Relaxed point defects in CuAlCd2Te4 (I-42m)

Each is one defect in a periodic cell, named by the atoms that it adds and removes. Nearby atoms may have rearranged, and its site needn't be the most stable one. Unless it was free, the lattice is the bulk crystal's, which may come from another functional.

One Te vacancy (Al6Cd12Cu6Te23, charge +2), relaxed in r2SCAN+rVV10:
47
Lattice="3.1168 -9.3504 -6.3009 3.1168 9.3504 -6.3009 9.3504 -3.1168 6.3009" pbc="T T T"
Cd 6.196 -3.154 -9.532
Cd 9.656 -0.387 -9.062
Cd 5.869 3.421 -9.069
Te 4.63 -4.664 -7.693
Te 7.693 -1.663 -7.679
Te 4.595 1.459 -7.699
Al 6.691 -5.8 -6.69
Cu 9.358 -3.125 -6.316
Cu 3.162 -3.046 -6.28
Al 6.246 0.014 -6.251
Al 12.488 -0.01 -6.252
Cu 9.36 3.116 -6.281
Al 6.214 6.233 -6.252
Te 13.947 -4.712 -4.87
Te 10.868 -1.566 -4.91
Te 4.649 -1.535 -4.857
Te 7.851 1.565 -4.899
Te 4.648 4.619 -4.905
Te 7.887 -4.607 -4.77
Cd 12.369 -3.145 -3.184
Cd 3.074 0.053 -3.176
Cd 6.293 3.115 -3.198
Cd 9.436 -6.309 -3.142
Cd 6.192 -3.054 -3.138
Cd 9.363 -0.001 -3.132
Te 10.934 -10.887 -1.423
Te 7.815 -7.749 -1.366
Te 4.732 -4.658 -1.359
Te 10.92 -4.715 -1.393
Te 1.581 -1.536 -1.417
Te 7.783 -1.546 -1.417
Te 4.732 1.522 -1.424
Te 10.96 1.551 -1.449
Te 7.777 4.705 -1.441
Cu 12.068 5.832 -0.377
Al 9.331 3.081 -0.058
Al 9.342 -3.126 -0.006
Cu 6.296 0.003 0.002
Cu 12.473 -0.006 -0.044
Te 11.003 -7.77 1.384
Te 7.769 -4.686 1.41
Te 4.68 -1.478 1.377
Te 10.932 -1.532 1.365
Te 7.804 1.512 1.397
Cd 9.37 -6.211 3.114
Cd 6.241 -3.092 3.122
Cd 9.383 -0.04 3.108

One Te vacancy (Al6Cd12Cu6Te23, charge -4), relaxed in r2SCAN+rVV10:
47
Lattice="3.1168 -9.3504 -6.3009 3.1168 9.3504 -6.3009 9.3504 -3.1168 6.3009" pbc="T T T"
Cd 7.786 0.126 -10.356
Cd 6.276 -3.018 -9.368
Te 4.636 -4.588 -7.758
Te 4.872 1.676 -7.773
Te 7.945 -1.492 -7.685
Al 6.236 -0.04 -6.324
Cu 3.222 3.061 -6.309
Al 5.334 -6.828 -6.212
Cu 9.34 -3.147 -6.185
Te 7.73 -4.735 -4.964
Te 14.065 -4.652 -4.938
Te 4.676 -1.627 -4.873
Te 10.967 -1.578 -4.845
Te 7.813 1.556 -4.84
Te 4.688 4.694 -4.841
Cd 4.333 -6.418 -3.692
Cd 9.165 -6.192 -3.096
Cd 6.314 -3.232 -3.132
Cd 12.61 -3.084 -3.07
Cd 3.23 -0.01 -3.098
Cd 9.374 -0.035 -3.115
Cd 6.195 3.065 -3.069
Te 7.699 -7.944 -1.473
Te 11.009 -10.926 -1.352
Te 10.914 -4.677 -1.405
Te 1.581 -1.594 -1.425
Te 10.95 1.537 -1.373
Te 7.793 4.7 -1.398
Te 4.709 -4.695 -1.312
Te 7.747 -1.536 -1.345
Te 4.59 1.609 -1.306
Cu 0.738 0.602 -0.205
Al 9.398 -9.261 0.011
Cu 6.331 -6.293 0.005
Cu 12.394 -6.292 0.019
Al 9.363 -3.115 0.037
Cu 6.089 -0.035 0.028
Al 3.224 -3.055 0.087
Al 9.326 3.099 0.073
Te 7.671 1.546 1.419
Te 11.122 -7.983 1.545
Te 7.797 -4.694 1.489
Te 10.958 -1.544 1.453
Te 4.505 -1.35 1.627
Cd 9.478 -6.342 3.106
Cd 9.328 0.086 3.142
Cd 6.197 -2.992 3.166

One Te vacancy (Al6Cd12Cu6Te23, charge -3, atomic moments summing to 0.5 μB), relaxed in r2SCAN+rVV10:
47
Lattice="3.1168 -9.3504 -6.3009 3.1168 9.3504 -6.3009 9.3504 -3.1168 6.3009" pbc="T T T"
Cd 8.512 0.161 -9.881
Cd 6.242 -3.022 -9.502
Te 4.603 -4.533 -7.835
Te 4.779 1.63 -7.814
Te 7.83 -1.611 -7.643
Cu 3.161 3.084 -6.357
Al 5.716 -6.487 -6.319
Al 6.166 -0.04 -6.33
Cu 9.296 -3.243 -6.219
Cu 4.326 -8.385 -5.902
Te 7.612 -4.827 -4.978
Te 14.025 -4.614 -4.955
Te 4.594 -1.617 -4.884
Te 10.882 -1.612 -4.874
Te 7.79 1.548 -4.909
Te 4.68 4.696 -4.918
Cd 3.893 -6.784 -3.721
Cd 6.199 -3.239 -3.159
Cd 6.233 3.123 -3.168
Cd 9.153 -6.28 -3.139
Cd 12.498 -3.14 -3.095
Cd 3.144 0.002 -3.106
Cd 9.341 -0.013 -3.146
Te 7.633 -7.957 -1.496
Te 4.591 -4.775 -1.456
Te 10.829 -4.727 -1.429
Te 7.71 -1.565 -1.416
Te 4.669 1.618 -1.422
Te 10.934 1.569 -1.425
Te 7.798 4.696 -1.415
Te 11.118 -10.932 -1.193
Te 1.557 -1.357 -1.198
Cu 6.26 -6.243 -0.054
Al 9.358 -9.307 -0.003
Cu 12.349 -6.305 0.007
Al 9.308 -3.126 0.014
Al 3.229 -3.05 0.023
Cu 6.115 -0.028 -0.013
Al 9.333 3.101 0.057
Te 10.913 -1.541 1.409
Te 7.689 1.524 1.4
Te 7.779 -4.721 1.476
Te 11.045 -7.954 1.551
Te 4.629 -1.429 1.605
Cd 9.563 -6.183 3.228
Cd 9.287 0.02 3.166
Cd 6.339 -2.993 3.267

One Te vacancy (Al6Cd12Cu6Te23, charge +1, atomic moments summing to 0.4 μB), relaxed in r2SCAN+rVV10:
47
Lattice="3.1168 -9.3504 -6.3009 3.1168 9.3504 -6.3009 9.3504 -3.1168 6.3009" pbc="T T T"
Cd 6.213 -3.196 -9.504
Cd 9.629 -0.285 -9.119
Cd 5.977 3.386 -9.131
Te 4.691 -4.667 -7.673
Te 7.722 -1.635 -7.707
Te 4.628 1.476 -7.726
Cu 3.188 -3.074 -6.321
Cu 9.367 -3.118 -6.339
Al 6.251 0.004 -6.258
Al 12.498 -0.009 -6.261
Al 6.219 6.243 -6.271
Al 6.19 -6.286 -6.169
Te 13.977 -4.728 -4.88
Te 7.85 -4.638 -4.895
Te 4.665 -1.552 -4.862
Te 10.875 -1.566 -4.916
Te 7.828 1.59 -4.896
Te 4.655 4.621 -4.935
Cd 9.4 -6.202 -3.188
Cd 12.397 -3.151 -3.198
Cd 6.294 -3.086 -3.19
Cd 9.349 0.004 -3.155
Cd 3.16 0.081 -3.151
Cd 6.226 3.111 -3.162
Te 10.946 1.544 -1.455
Te 7.781 4.703 -1.458
Te 10.948 -10.874 -1.441
Te 7.847 -7.716 -1.372
Te 10.935 -4.698 -1.39
Te 4.765 -4.628 -1.375
Te 1.594 -1.527 -1.447
Te 7.788 -1.529 -1.41
Te 4.692 1.585 -1.384
Cu 12.089 5.849 -0.385
Cu 12.467 -0.027 -0.06
Al 9.319 3.08 -0.055
Cu 6.253 -6.222 0.025
Al 9.367 -3.096 -0.006
Cu 6.255 0.039 -0.043
Te 11.016 -7.772 1.382
Te 7.793 -4.673 1.41
Te 4.682 -1.469 1.373
Te 10.94 -1.522 1.399
Te 7.78 1.524 1.398
Cd 9.377 -6.226 3.114
Cd 6.241 -3.085 3.119
Cd 9.416 0.055 3.136

One Te vacancy (Al16Cd32Cu16Te63, charge -2), relaxed in r2SCAN+rVV10:
127
Lattice="12.4672 12.4672 0 -12.4672 12.4672 0 0 12.4672 12.6018" pbc="T T T"
Cu 0.048 6.198 0.026
Al -3.116 9.354 0.022
Al 3.136 9.352 0.018
Cu -6.296 12.504 0.025
Cu 0 12.479 0.009
Cu 6.276 12.495 0.033
Al -3.121 15.604 0.017
Al 3.134 15.604 0.019
Cu -6.377 18.569 0.023
Cu 0.02 18.744 0.031
Al -2.983 3.133 0.063
Cu -6.197 6.275 0.059
Al -9.343 9.486 0.065
Al -3.149 21.787 0.114
Cu -11.275 13.65 0.327
Te -7.957 16.956 1.296
Te 1.595 7.761 1.44
Te -1.521 10.931 1.432
Te 4.73 10.93 1.429
Te -4.695 14.039 1.433
Te 1.559 14.019 1.428
Te 7.859 14.012 1.441
Te -1.528 17.182 1.429
Te 4.72 17.17 1.44
Te -4.774 20.148 1.414
Te 1.562 20.302 1.443
Te -1.539 23.37 1.405
Te -1.298 4.544 1.519
Te -4.661 7.805 1.5
Te -7.936 11.166 1.533
Cd -10.089 12.884 2.721
Cd -12.105 14.828 2.718
Cd -2.96 6.169 3.121
Cd -6.288 9.506 3.12
Cd -6.389 15.55 3.139
Cd -9.364 18.51 3.146
Cd 0.028 9.321 3.156
Cd -3.114 12.486 3.154
Cd 3.138 12.456 3.166
Cd 0.004 15.586 3.17
Cd 6.283 15.564 3.158
Cd -3.172 18.651 3.18
Cd 3.128 18.73 3.159
Cd -6.264 21.742 3.18
Cd -0.041 21.841 3.206
Cd -3.054 24.872 3.207
Te -7.954 13.941 4.802
Te -11.017 16.979 4.8
Te 1.598 23.437 4.83
Te -1.549 7.821 4.932
Te -4.646 10.935 4.925
Te 1.579 10.901 4.907
Te -1.575 14.059 4.918
Te 4.672 14.056 4.906
Te -4.739 17.07 4.89
Te 1.585 17.144 4.902
Te 7.857 17.156 4.868
Te -7.872 20.199 4.887
Te -1.621 20.252 4.903
Te 4.683 20.336 4.87
Te -4.684 23.32 4.895
Te -1.511 26.538 4.854
Cu -9.357 15.587 6.234
Cu 3.13 21.904 6.246
Cu -3.072 9.399 6.337
Al -6.27 12.538 6.284
Al 0.036 12.507 6.334
Cu -3.166 15.575 6.325
Cu 3.128 15.597 6.328
Al -12.392 18.669 6.284
Al -6.264 18.676 6.327
Al -0.012 18.711 6.312
Al 6.284 18.756 6.261
Cu -9.364 21.778 6.314
Cu -3.124 21.813 6.336
Al -6.222 24.923 6.312
Al -0.018 24.913 6.287
Cu -3.038 28.078 6.253
Te 1.577 20.349 7.643
Te -4.563 26.494 7.638
Te -7.829 17.095 7.747
Te -1.583 17.114 7.714
Te 4.723 17.173 7.669
Te -4.669 20.254 7.739
Te 7.855 20.305 7.726
Te -7.805 23.334 7.709
Te 4.683 23.376 7.724
Te 1.584 26.496 7.71
Te -1.538 29.605 7.727
Te -1.52 10.936 7.778
Te -4.613 14.012 7.796
Te 1.609 14.061 7.762
Te -10.908 20.317 7.792
Te -1.572 23.34 7.754
Cd 6.36 15.608 9.348
Cd 3.156 18.78 9.358
Cd -6.192 15.6 9.491
Cd 0.012 15.631 9.506
Cd -9.324 18.728 9.488
Cd -3.102 18.686 9.477
Cd -6.231 21.816 9.483
Cd 0.005 21.777 9.486
Cd 6.28 21.853 9.474
Cd -9.29 24.911 9.506
Cd -3.137 24.908 9.482
Cd 3.12 24.932 9.462
Cd 0.031 28.031 9.46
Cd -3.059 31.183 9.476
Cd -2.938 12.53 9.625
Cd -12.383 21.966 9.624
Te 1.594 17.285 11.086
Te -7.634 26.526 11.05
Te -1.537 20.218 11.247
Te 4.712 20.261 11.186
Te 1.543 23.395 11.211
Te 7.822 23.417 11.231
Te -1.55 26.486 11.201
Te 4.704 26.482 11.216
Te 1.541 29.646 11.22
Te -4.683 29.659 11.195
Te -1.529 32.76 11.23
Te -4.636 17.158 11.269
Te -7.787 20.302 11.27
Te -4.722 23.405 11.252
Te -1.28 14.009 11.425
Te -10.938 23.652 11.422
Al 2.838 15.262 12.414

One Te vacancy (Al16Cd32Cu16Te63, charge -1, atomic moments summing to 0.5 μB), relaxed in r2SCAN+rVV10:
127
Lattice="12.4672 12.4672 0 -12.4672 12.4672 0 0 12.4672 12.6018" pbc="T T T"
Al -3.04 3.108 0.042
Cu -6.205 6.242 0.019
Cu -0.05 6.203 0.032
Al 3.108 9.342 0.005
Al -3.153 9.368 0.017
Al -3.132 15.576 0.003
Al 3.108 21.844 0.038
Cu -6.346 12.49 0.054
Al 2.883 3.188 0.23
Te 1.565 7.749 1.424
Te -1.536 10.932 1.408
Te 4.713 10.922 1.399
Te -4.716 14.024 1.428
Te 1.557 14.005 1.408
Te 7.821 13.978 1.404
Te -1.535 17.15 1.409
Te 4.715 17.147 1.405
Te -7.761 17.223 1.414
Te -4.7 20.21 1.412
Te 1.54 20.223 1.406
Te -1.298 4.455 1.482
Te -4.655 7.752 1.468
Te -7.961 11.06 1.508
Te -1.607 23.32 1.502
Cd -11.516 14.985 2.311
Cd 2.59 25.256 2.949
Cd -2.959 6.092 3.074
Cd -0.006 9.314 3.129
Cd -6.299 9.391 3.099
Cd 3.135 12.447 3.146
Cd -3.136 12.45 3.14
Cd -0.001 15.557 3.15
Cd 6.267 15.55 3.129
Cd 3.128 18.678 3.142
Cd -6.305 15.586 3.169
Cd -9.326 18.681 3.235
Cd -3.116 18.669 3.165
Cd -6.211 21.816 3.152
Cd 0.053 21.781 3.2
Cd -3.047 25.043 3.263
Te -10.953 16.975 4.72
Te -1.325 26.645 4.713
Te -7.89 13.98 4.818
Te -1.562 7.758 4.864
Te -4.673 10.869 4.873
Te 1.563 10.888 4.874
Te -1.595 14.035 4.889
Te 4.668 14.042 4.878
Te -4.687 17.12 4.898
Te 1.562 17.131 4.883
Te 7.861 17.097 4.85
Te -7.797 20.317 4.926
Te -1.601 20.275 4.902
Te 4.669 20.264 4.877
Te -4.643 23.386 4.891
Te 1.592 23.387 4.894
Cu -9.351 15.605 6.232
Al -12.405 18.604 6.197
Cu -3 27.972 6.195
Cu -3.108 9.312 6.261
Cu 3.116 9.384 6.32
Al -6.257 12.479 6.251
Al 0 12.465 6.291
Cu -3.124 15.588 6.3
Cu 3.131 15.592 6.284
Al -6.232 18.714 6.327
Al -0.008 18.711 6.303
Al 6.278 18.675 6.255
Cu -3.118 21.835 6.322
Cu 3.133 21.824 6.278
Al -6.217 24.946 6.314
Al -0.038 24.966 6.254
Te -1.559 10.857 7.686
Te -4.657 14.035 7.704
Te 1.596 14.041 7.689
Te -7.798 17.111 7.717
Te -1.574 17.126 7.718
Te 4.699 17.111 7.69
Te -10.861 20.218 7.661
Te 7.841 20.247 7.694
Te -4.643 20.289 7.74
Te 1.578 20.305 7.69
Te -7.808 23.39 7.742
Te -1.578 23.382 7.725
Te 4.679 23.356 7.704
Te -4.627 26.536 7.69
Te 1.609 26.501 7.682
Te -1.53 29.554 7.668
Cd -3.093 12.441 9.429
Cd 0.064 15.611 9.43
Cd 3.138 18.699 9.394
Cd 6.255 21.793 9.427
Cd 3.108 24.91 9.435
Cd 0.02 27.999 9.424
Cd -3.093 31.088 9.409
Cd 0.011 34.195 9.403
Cd -6.197 15.583 9.472
Cd -3.111 18.689 9.474
Cd -6.239 21.811 9.472
Cd -0.018 21.802 9.456
Cd -3.163 24.91 9.464
Cd -9.322 24.993 9.49
Cd -6.285 27.969 9.491
Cd 3.136 31.159 9.465
Te -10.928 23.367 11.148
Te -1.493 14.008 11.162
Te -4.652 17.145 11.236
Te 1.524 17.247 11.152
Te -7.78 20.256 11.23
Te -1.565 20.256 11.226
Te 4.686 20.253 11.167
Te -4.764 23.428 11.248
Te 1.531 23.39 11.193
Te 7.788 23.382 11.177
Te -1.559 26.474 11.181
Te 4.694 26.467 11.179
Te -4.707 29.606 11.167
Te 1.535 29.612 11.179
Te -1.556 32.679 11.17
Te -7.917 26.565 11.334
Cu 12.131 24.563 12.333
Cu 6.236 18.702 12.57
Cu -0.005 24.941 12.597
Cu 6.254 24.929 12.588
Al 3.127 28.05 12.592
Cu -0.001 31.149 12.588
Al -3.131 34.246 12.6
